Relaxed structures from a DFT study of these cases:
- bis(ethylcyclopentadienyl)ruthenium adsorbed on a full inhibitor layer of 3-hexyne (bound by hexyne + H* → C6H11*; 2.5 per nm²) on amorphous HfO2 with 6.7 OH per nm²
- the reaction O-H* + Ru(EtCp)2 → O-Ru(EtCp)* + EtCpH (Ru(EtCp)2 = bis(ethylcyclopentadienyl)ruthenium) at a full inhibitor layer of 3-hexyne (bound by hexyne + H* → C6H11*; 2.5 per nm²) on amorphous HfO2 with 6.7 OH per nm²
- the reaction O-[C6H11]* + Ru(EtCp)2 → O-Ru(EtCp)* + [C6H11]EtCp (Ru(EtCp)2 = bis(ethylcyclopentadienyl)ruthenium) at a full inhibitor layer of 3-hexyne (bound by hexyne + H* → C6H11*; 2.5 per nm²) on amorphous HfO2 with 6.7 OH per nm²
- bis(ethylcyclopentadienyl)ruthenium adsorbed on a full inhibitor layer of 3-hexyne (bound by hexyne + H* → C6H11*; 2.5 per nm²), less one molecule per cell, on amorphous HfO2 with 6.7 OH per nm²
- the reaction O-H* + Ru(EtCp)2 → O-Ru(EtCp)* + EtCpH (Ru(EtCp)2 = bis(ethylcyclopentadienyl)ruthenium) at a full inhibitor layer of 3-hexyne (bound by hexyne + H* → C6H11*; 2.5 per nm²), less one molecule per cell, on amorphous HfO2 with 6.7 OH per nm²
- the reaction O-[C6H11]* + Ru(EtCp)2 → O-Ru(EtCp)* + [C6H11]EtCp (Ru(EtCp)2 = bis(ethylcyclopentadienyl)ruthenium) at a full inhibitor layer of 3-hexyne (bound by hexyne + H* → C6H11*; 2.5 per nm²), less one molecule per cell, on amorphous HfO2 with 6.7 OH per nm²

They can include metastable forms and reference structures, such as a clean host or a free molecule. Learned potentials proposed many of the starting structures, and made any amorphous part.

A molecule (C13H20), relaxed in r2SCAN+rVV10:
33
C13H20
H 2.686 0.108 -1.291
C -0.087 2.551 -0.881
C 0.553 1.521 -1.813
C 0.615 0.133 -1.232
C 1.796 -0.459 -1.019
C 2.08 -1.802 -0.427
C 2.998 -1.705 0.794
H -1.123 2.295 -0.662
H -0.073 3.541 -1.339
H 0.455 2.608 0.065
H 1.567 1.836 -2.069
H -0.018 1.497 -2.748
H 1.158 -2.317 -0.148
H 2.57 -2.431 -1.181
H 2.53 -1.12 1.587
H 3.939 -1.215 0.534
H 3.233 -2.694 1.191
C -0.705 -0.528 -0.893
C -1.3 -0.184 0.462
C -0.506 -0.242 1.718
C -1.273 0.175 2.964
C -2.604 0.12 0.289
C -2.941 0.056 -1.126
C -1.851 -0.29 -1.835
H -0.543 -1.616 -0.877
H -0.112 -1.259 1.849
H 0.387 0.386 1.598
H -1.641 1.199 2.87
H -0.637 0.124 3.848
H -2.134 -0.474 3.132
H -3.304 0.375 1.074
H -3.927 0.246 -1.53
H -1.786 -0.434 -2.904
